Relaxed structures from a DFT study of Ti(CH3CH(CH3)O)3(NH2) adsorbed on N/Ti-terminated TiN(100)

They can include metastable forms and reference structures, such as a clean host or a free molecule. Learned potentials proposed many of the starting structures, and made any amorphous part.

A slab (C9H23N61O3Ti61), relaxed in rev-vdW-DF2 with the first 60 atoms held:
157
Lattice="12.3329 0 0 -5.8037 10.882 0 0 0 25" pbc="T T F"
N 0.01 0 6
Ti 7.627 0.363 6
N 2.912 0.726 6
Ti 10.529 1.088 6
N 5.814 1.451 6
Ti 1.098 1.814 6
N 8.716 2.176 6
Ti 4 2.539 6
N -0.715 2.902 6
Ti 6.902 3.265 6
N 2.186 3.627 6
Ti 9.804 3.99 6
N 5.088 4.353 6
Ti 0.373 4.715 6
N 7.99 5.078 6
Ti 3.275 5.441 6
N -1.441 5.804 6
Ti 6.177 6.167 6
N 1.461 6.529 6
Ti -3.255 6.892 6
N 4.363 7.255 6
Ti -0.353 7.617 6
N 7.265 7.98 6
Ti 2.549 8.343 6
N -2.166 8.706 6
Ti 5.451 9.068 6
N 0.736 9.431 6
Ti -3.98 9.794 6
N 3.637 10.156 6
Ti -1.078 10.519 6
Ti 0.01 0 8.115
N 7.627 0.363 8.115
Ti 2.912 0.726 8.115
N 10.529 1.088 8.115
Ti 5.814 1.451 8.115
N 1.098 1.814 8.115
Ti 8.716 2.176 8.115
N 4 2.539 8.115
Ti -0.715 2.902 8.115
N 6.902 3.265 8.115
Ti 2.186 3.627 8.115
N 9.804 3.99 8.115
Ti 5.088 4.353 8.115
N 0.373 4.715 8.115
Ti 7.99 5.078 8.115
N 3.275 5.441 8.115
Ti -1.441 5.804 8.115
N 6.177 6.167 8.115
Ti 1.461 6.529 8.115
N -3.255 6.892 8.115
Ti 4.363 7.255 8.115
N -0.353 7.617 8.115
Ti 7.265 7.98 8.115
N 2.549 8.343 8.115
Ti -2.166 8.706 8.115
N 5.451 9.068 8.115
Ti 0.736 9.431 8.115
N -3.98 9.794 8.115
Ti 3.637 10.156 8.115
N -1.078 10.519 8.115
N 0.007 0.002 10.239
Ti 7.642 0.388 10.233
N 2.911 0.726 10.239
Ti 10.52 1.118 10.226
N 5.819 1.455 10.245
Ti 1.079 1.823 10.234
Ti 4.003 2.534 10.215
Ti 6.935 3.276 10.232
N 2.184 3.63 10.241
N 5.092 4.35 10.244
Ti 0.343 4.71 10.223
Ti 3.273 5.445 10.214
Ti 6.192 6.157 10.226
N 1.457 6.526 10.245
Ti -3.25 6.858 10.23
N 4.364 7.255 10.243
Ti -0.369 7.592 10.234
N 7.268 7.979 10.244
Ti 2.546 8.346 10.211
N -2.169 8.698 10.239
Ti 5.447 9.072 10.217
N 0.735 9.43 10.243
Ti -3.974 9.794 10.219
N 3.638 10.162 10.24
Ti -1.074 10.514 10.212
N 8.719 2.184 10.268
N -0.717 2.903 10.262
N 7.994 5.075 10.254
N -1.445 5.797 10.262
Ti 9.809 3.988 10.396
Ti 2.913 0.725 12.227
Ti 5.793 1.45 12.232
Ti 2.205 3.636 12.228
Ti 5.069 4.348 12.228
Ti 1.483 6.532 12.231
Ti 4.366 7.254 12.233
Ti 7.259 8 12.227
Ti -2.176 8.72 12.231
Ti 0.735 9.43 12.224
Ti 3.645 10.136 12.227
Ti -5.792 10.864 12.233
N 10.537 1.057 12.343
N 0.407 4.725 12.348
N 7.611 0.34 12.377
N 1.13 1.799 12.372
Ti 8.685 2.111 12.408
N 4 2.538 12.394
Ti -0.638 2.859 12.395
N 6.872 3.258 12.369
N 9.812 3.986 12.424
Ti 7.922 5.121 12.386
N 3.276 5.444 12.392
Ti -1.405 5.862 12.398
N 6.152 6.182 12.378
N -3.268 6.92 12.353
N -0.335 7.64 12.382
N 2.552 8.342 12.389
N 5.449 9.067 12.393
N -3.979 9.795 12.395
N -1.08 10.519 12.389
Ti 9.849 3.968 14.335
O 8.796 2.286 14.524
O -0.782 2.949 14.491
O -1.552 5.718 14.483
H 0.627 0.493 14.648
N 8.059 5.022 14.584
H -1.326 8.432 14.67
H 2.041 10.68 14.742
H 1.906 2.604 14.878
H 7.217 4.565 14.943
H 8.094 5.968 14.972
H 11.224 0.43 15.125
H 6.905 2.052 15.307
C -0.112 0.79 15.414
H 0.086 6.554 15.394
C 7.958 1.802 15.569
C -0.123 2.311 15.577
C -1.011 6.473 15.557
C -1.602 7.881 15.584
C 8.083 0.286 15.698
C 1.284 2.881 15.745
H -2.7 7.84 15.662
H 1.254 3.979 15.819
H 9.109 0.013 15.991
H 0.185 0.3 16.354
H -1.211 8.452 16.441
H -0.703 2.539 16.498
H 1.587 10.788 16.466
H 1.766 2.479 16.65
H 8.227 3.575 16.818
C 8.315 2.481 16.891
H -0.831 4.736 16.857
C -1.262 5.747 16.878
H -2.345 5.67 17.069
H 9.35 2.226 17.175
H 7.649 2.138 17.697
H -0.806 6.29 17.718

A slab (C9H23N61O3Ti61), relaxed in rev-vdW-DF2 with the first 60 atoms held:
157
Lattice="12.3329 0 0 -5.8037 10.882 0 0 0 25" pbc="T T F"
N 0.01 0 6
Ti 7.627 0.363 6
N 2.912 0.726 6
Ti 10.529 1.088 6
N 5.814 1.451 6
Ti 1.098 1.814 6
N 8.716 2.176 6
Ti 4 2.539 6
N -0.715 2.902 6
Ti 6.902 3.265 6
N 2.186 3.627 6
Ti 9.804 3.99 6
N 5.088 4.353 6
Ti 0.373 4.715 6
N 7.99 5.078 6
Ti 3.275 5.441 6
N -1.441 5.804 6
Ti 6.177 6.167 6
N 1.461 6.529 6
Ti -3.255 6.892 6
N 4.363 7.255 6
Ti -0.353 7.617 6
N 7.265 7.98 6
Ti 2.549 8.343 6
N -2.166 8.706 6
Ti 5.451 9.068 6
N 0.736 9.431 6
Ti -3.98 9.794 6
N 3.637 10.156 6
Ti -1.078 10.519 6
Ti 0.01 0 8.115
N 7.627 0.363 8.115
Ti 2.912 0.726 8.115
N 10.529 1.088 8.115
Ti 5.814 1.451 8.115
N 1.098 1.814 8.115
Ti 8.716 2.176 8.115
N 4 2.539 8.115
Ti -0.715 2.902 8.115
N 6.902 3.265 8.115
Ti 2.186 3.627 8.115
N 9.804 3.99 8.115
Ti 5.088 4.353 8.115
N 0.373 4.715 8.115
Ti 7.99 5.078 8.115
N 3.275 5.441 8.115
Ti -1.441 5.804 8.115
N 6.177 6.167 8.115
Ti 1.461 6.529 8.115
N -3.255 6.892 8.115
Ti 4.363 7.255 8.115
N -0.353 7.617 8.115
Ti 7.265 7.98 8.115
N 2.549 8.343 8.115
Ti -2.166 8.706 8.115
N 5.451 9.068 8.115
Ti 0.736 9.431 8.115
N -3.98 9.794 8.115
Ti 3.637 10.156 8.115
N -1.078 10.519 8.115
Ti 7.637 0.333 10.225
N 2.912 0.725 10.239
Ti 10.514 1.063 10.233
N 5.817 1.451 10.24
Ti 1.095 1.82 10.216
N 8.715 2.17 10.24
Ti 3.991 2.541 10.217
N -0.716 2.902 10.243
Ti 6.91 3.263 10.217
N 2.188 3.635 10.237
Ti 9.807 3.987 10.215
N 5.085 4.354 10.243
Ti 0.389 4.74 10.234
N 7.989 5.079 10.243
Ti 3.267 5.475 10.232
N -1.436 5.807 10.242
Ti 6.161 6.177 10.227
Ti -3.252 6.886 10.214
Ti -0.322 7.624 10.226
N 7.262 7.982 10.244
N -2.164 8.703 10.244
Ti 5.418 9.056 10.228
Ti -3.984 9.8 10.215
Ti -1.06 10.509 10.232
N -5.799 10.878 10.242
N 1.465 6.537 10.265
N 4.359 7.256 10.258
N 0.737 9.43 10.265
N 3.634 10.149 10.263
Ti 2.545 8.346 10.396
Ti 0.028 -0.001 12.231
Ti 2.911 0.724 12.227
Ti 5.811 1.473 12.225
Ti 8.707 2.192 12.233
Ti -0.716 2.902 12.222
Ti 2.196 3.612 12.234
Ti 5.096 4.333 12.226
Ti 7.988 5.08 12.233
Ti -1.461 5.803 12.231
Ti 7.284 7.985 12.228
Ti -2.188 8.697 12.228
N 7.618 0.394 12.343
N 10.545 1.112 12.374
N 1.099 1.812 12.39
N 4 2.538 12.394
N 6.903 3.265 12.393
N 9.803 3.991 12.391
N 0.355 4.692 12.372
N 3.289 5.415 12.352
N 6.202 6.151 12.383
Ti 1.422 6.471 12.401
N -3.256 6.89 12.393
Ti 4.435 7.212 12.391
N -0.387 7.613 12.356
N 2.542 8.346 12.425
N 5.483 9.07 12.355
Ti 0.661 9.483 12.398
N -3.981 9.794 12.393
Ti 3.673 10.216 12.402
N -1.109 10.534 12.375
Ti 2.508 8.361 14.334
O 1.557 6.611 14.499
O 0.826 9.417 14.521
O 3.597 10.02 14.477
H 1.499 3.766 14.609
N 4.283 7.312 14.615
H 4.647 0.332 14.707
H 9.524 1.921 14.752
H 11.652 0.644 14.864
H -0.615 5 14.894
H 4.289 6.371 15.013
H 5.097 7.815 14.978
H 3.071 4.497 15.09
H 7.984 1.172 15.292
H -0.974 8.781 15.289
C 2.019 4.365 15.379
C 9.049 1.298 15.531
C 1.313 5.709 15.574
C -0.152 9.485 15.55
C 3.937 10.819 15.604
C 5.075 0.012 15.666
C 11.258 0.074 15.723
H 5.941 9.97 15.746
C -0.19 5.516 15.771
H -0.7 6.482 15.889
H 5.862 0.724 15.96
H 1.986 3.778 16.311
H 4.28 0.04 16.428
H 9.141 1.838 16.486
H 1.736 6.167 16.494
H 3.566 10.291 16.509
H 11.529 0.618 16.641
H -0.392 4.899 16.66
H 0.907 8.051 16.814
C 0.468 9.056 16.879
H 1.256 9.77 17.172
H -0.288 9.038 17.679

A slab (C9H23N61O3Ti61), relaxed in rev-vdW-DF2 with the first 60 atoms held:
157
Lattice="12.3329 0 0 -5.8037 10.882 0 0 0 25" pbc="T T F"
N 0.01 0 6
Ti 7.627 0.363 6
N 2.912 0.726 6
Ti 10.529 1.088 6
N 5.814 1.451 6
Ti 1.098 1.814 6
N 8.716 2.176 6
Ti 4 2.539 6
N -0.715 2.902 6
Ti 6.902 3.265 6
N 2.186 3.627 6
Ti 9.804 3.99 6
N 5.088 4.353 6
Ti 0.373 4.715 6
N 7.99 5.078 6
Ti 3.275 5.441 6
N -1.441 5.804 6
Ti 6.177 6.167 6
N 1.461 6.529 6
Ti -3.255 6.892 6
N 4.363 7.255 6
Ti -0.353 7.617 6
N 7.265 7.98 6
Ti 2.549 8.343 6
N -2.166 8.706 6
Ti 5.451 9.068 6
N 0.736 9.431 6
Ti -3.98 9.794 6
N 3.637 10.156 6
Ti -1.078 10.519 6
Ti 0.01 0 8.115
N 7.627 0.363 8.115
Ti 2.912 0.726 8.115
N 10.529 1.088 8.115
Ti 5.814 1.451 8.115
N 1.098 1.814 8.115
Ti 8.716 2.176 8.115
N 4 2.539 8.115
Ti -0.715 2.902 8.115
N 6.902 3.265 8.115
Ti 2.186 3.627 8.115
N 9.804 3.99 8.115
Ti 5.088 4.353 8.115
N 0.373 4.715 8.115
Ti 7.99 5.078 8.115
N 3.275 5.441 8.115
Ti -1.441 5.804 8.115
N 6.177 6.167 8.115
Ti 1.461 6.529 8.115
N -3.255 6.892 8.115
Ti 4.363 7.255 8.115
N -0.353 7.617 8.115
Ti 7.265 7.98 8.115
N 2.549 8.343 8.115
Ti -2.166 8.706 8.115
N 5.451 9.068 8.115
Ti 0.736 9.431 8.115
N -3.98 9.794 8.115
Ti 3.637 10.156 8.115
N -1.078 10.519 8.115
N 0.01 0 10.239
Ti 7.614 0.337 10.234
N 2.915 0.724 10.241
Ti 10.523 1.092 10.215
N 5.813 1.445 10.244
Ti 1.091 1.814 10.218
N 8.714 2.177 10.245
Ti 4.004 2.538 10.214
N -0.714 2.909 10.239
Ti 6.905 3.262 10.211
N 2.183 3.629 10.243
Ti 9.82 4.014 10.234
N 5.087 4.353 10.243
Ti 0.368 4.749 10.229
N 7.995 5.081 10.244
Ti 3.259 5.45 10.226
Ti 6.18 6.164 10.215
Ti -3.225 6.898 10.224
N 4.36 7.257 10.243
N 7.267 7.978 10.24
Ti 2.517 8.332 10.229
Ti 5.447 9.074 10.219
Ti -3.962 9.782 10.234
N 3.632 10.152 10.24
Ti -1.069 10.49 10.224
N -1.436 5.811 10.264
N 1.458 6.531 10.256
N -2.164 8.704 10.263
N 0.731 9.424 10.264
Ti -0.357 7.62 10.397
Ti 0.009 0.001 12.226
Ti 2.91 0.745 12.229
Ti 5.806 1.47 12.231
Ti 8.712 2.178 12.227
Ti -0.707 2.887 12.232
Ti 2.192 3.607 12.227
Ti 5.086 4.354 12.233
Ti 7.969 5.075 12.23
Ti 4.383 7.259 12.227
Ti 7.247 7.972 12.23
Ti 3.654 10.156 12.232
N -3.287 6.883 12.347
N -1.086 10.552 12.349
N 7.637 0.389 12.382
N 10.529 1.088 12.389
N 1.097 1.813 12.395
N 4.002 2.541 12.392
N 6.898 3.266 12.388
N 9.785 3.969 12.382
N 0.387 4.687 12.353
N 3.3 5.426 12.38
Ti -1.475 5.745 12.401
N 6.176 6.164 12.392
Ti 1.531 6.487 12.39
N -0.36 7.621 12.427
N 2.58 8.344 12.353
Ti -2.241 8.75 12.394
N 5.451 9.07 12.395
Ti 0.77 9.488 12.401
N -4.009 9.812 12.37
Ti -0.392 7.637 14.34
O -1.337 5.888 14.488
O -2.096 8.659 14.501
O 0.705 9.296 14.485
H -1.472 3.144 14.627
N 1.385 6.576 14.6
H 2.168 0.084 14.726
H 7.442 8.811 14.69
H 3.028 10.731 14.655
H 1.362 5.626 14.978
H 2.208 7.052 14.976
H 6.527 0.256 15.391
H 9.42 4.956 15.416
H 8.16 7.323 15.396
H 3.764 0.2 15.535
C -1.17 3.697 15.531
C -4.289 8.41 15.524
H -0.072 3.777 15.557
C -1.817 5.082 15.554
C -2.924 9.095 15.57
H 3.13 9.231 15.637
C 1.145 10.121 15.553
C 2.669 10.229 15.568
C -3.036 10.619 15.585
H -1.499 3.101 16.397
H 3.008 10.832 16.425
H 2.263 0.082 16.502
H 7.481 8.599 16.452
H -2.432 8.79 16.518
C -1.565 5.78 16.888
H -2.053 6.765 16.912
H -0.477 9.524 16.876
C 0.621 9.576 16.88
H -0.482 5.917 17.047
H 1.025 8.566 17.061
H -1.961 5.187 17.725
H 0.925 10.22 17.718

A slab (C9H23N61O3Ti61), relaxed in rev-vdW-DF2 with the first 60 atoms held:
157
Lattice="12.3329 0 0 -5.8037 10.882 0 0 0 25" pbc="T T F"
N 0.01 0 6
Ti 7.627 0.363 6
N 2.912 0.726 6
Ti 10.529 1.088 6
N 5.814 1.451 6
Ti 1.098 1.814 6
N 8.716 2.176 6
Ti 4 2.539 6
N -0.715 2.902 6
Ti 6.902 3.265 6
N 2.186 3.627 6
Ti 9.804 3.99 6
N 5.088 4.353 6
Ti 0.373 4.715 6
N 7.99 5.078 6
Ti 3.275 5.441 6
N -1.441 5.804 6
Ti 6.177 6.167 6
N 1.461 6.529 6
Ti -3.255 6.892 6
N 4.363 7.255 6
Ti -0.353 7.617 6
N 7.265 7.98 6
Ti 2.549 8.343 6
N -2.166 8.706 6
Ti 5.451 9.068 6
N 0.736 9.431 6
Ti -3.98 9.794 6
N 3.637 10.156 6
Ti -1.078 10.519 6
Ti 0.01 0 8.115
N 7.627 0.363 8.115
Ti 2.912 0.726 8.115
N 10.529 1.088 8.115
Ti 5.814 1.451 8.115
N 1.098 1.814 8.115
Ti 8.716 2.176 8.115
N 4 2.539 8.115
Ti -0.715 2.902 8.115
N 6.902 3.265 8.115
Ti 2.186 3.627 8.115
N 9.804 3.99 8.115
Ti 5.088 4.353 8.115
N 0.373 4.715 8.115
Ti 7.99 5.078 8.115
N 3.275 5.441 8.115
Ti -1.441 5.804 8.115
N 6.177 6.167 8.115
Ti 1.461 6.529 8.115
N -3.255 6.892 8.115
Ti 4.363 7.255 8.115
N -0.353 7.617 8.115
Ti 7.265 7.98 8.115
N 2.549 8.343 8.115
Ti -2.166 8.706 8.115
N 5.451 9.068 8.115
Ti 0.736 9.431 8.115
N -3.98 9.794 8.115
Ti 3.637 10.156 8.115
N -1.078 10.519 8.115
Ti 7.639 0.33 10.231
N 2.914 0.724 10.24
Ti 10.514 1.065 10.225
N 5.819 1.448 10.246
Ti 1.096 1.816 10.211
N 8.715 2.171 10.243
Ti 3.996 2.538 10.214
N -0.715 2.902 10.244
Ti 6.908 3.264 10.214
N 2.188 3.633 10.241
Ti 9.808 3.991 10.215
N 5.086 4.354 10.245
Ti 0.387 4.743 10.234
N 7.988 5.08 10.242
Ti 3.268 5.47 10.223
N -1.437 5.807 10.239
Ti 6.159 6.18 10.234
Ti -3.251 6.886 10.221
Ti -0.324 7.623 10.227
N 7.26 7.984 10.241
N -2.164 8.703 10.241
Ti 5.416 9.065 10.228
Ti -3.983 9.796 10.217
Ti -1.06 10.508 10.232
N -5.798 10.88 10.242
N 1.465 6.535 10.261
N 4.36 7.256 10.263
N 0.738 9.429 10.268
N 3.631 10.148 10.254
Ti 2.546 8.337 10.396
Ti 0.031 0.007 12.227
Ti 2.914 0.726 12.228
Ti 5.815 1.47 12.231
Ti 8.711 2.197 12.229
Ti -0.715 2.899 12.224
Ti 2.196 3.607 12.229
Ti 5.09 4.333 12.23
Ti 7.987 5.079 12.231
Ti -1.461 5.801 12.236
Ti 7.278 7.99 12.23
Ti -2.186 8.698 12.226
N 3.285 5.407 12.348
N -0.385 7.611 12.343
N 7.621 0.392 12.369
N 10.545 1.113 12.376
N 1.102 1.812 12.388
N 4.001 2.537 12.393
N 6.904 3.266 12.392
N 9.8 3.99 12.389
N 0.357 4.682 12.371
N 6.197 6.15 12.384
Ti 1.421 6.456 12.396
N -3.258 6.892 12.395
Ti 4.426 7.216 12.397
N 2.545 8.335 12.425
N 5.479 9.082 12.353
Ti 0.666 9.464 12.407
N -3.979 9.798 12.394
Ti 3.677 10.22 12.387
N -1.1 10.534 12.378
Ti 2.527 8.297 14.335
O 1.504 6.594 14.49
O 4.275 7.366 14.484
O 0.845 9.348 14.526
H -0.968 5.204 14.639
N 3.581 10.089 14.584
H 6.991 7.172 14.678
H -1.641 10.296 14.745
H 8.927 0.048 14.943
H 1.132 3.914 14.885
H 4.527 10.053 14.972
H -1.017 6.948 15.093
H 6.417 0.359 15.304
H 5.127 5.733 15.387
C -0.669 5.951 15.397
C 0.85 5.948 15.574
C 5.033 6.828 15.557
C 6.434 7.435 15.591
C 0.363 10.188 15.569
H 6.379 8.532 15.676
C -1.152 10.064 15.701
C 1.405 4.536 15.754
H 2.501 4.555 15.84
H -1.424 9.039 16.002
H -1.171 5.669 16.336
H 7.006 7.046 16.448
H 1.076 6.53 16.493
H -1.53 10.761 16.465
H 0.987 4.061 16.655
H 3.293 6.619 16.848
H 2.14 9.923 16.816
C 4.299 7.062 16.876
C 1.046 9.835 16.891
H 4.208 8.143 17.073
H 0.79 8.802 17.179
H 4.844 6.608 17.716
H 0.704 10.504 17.696
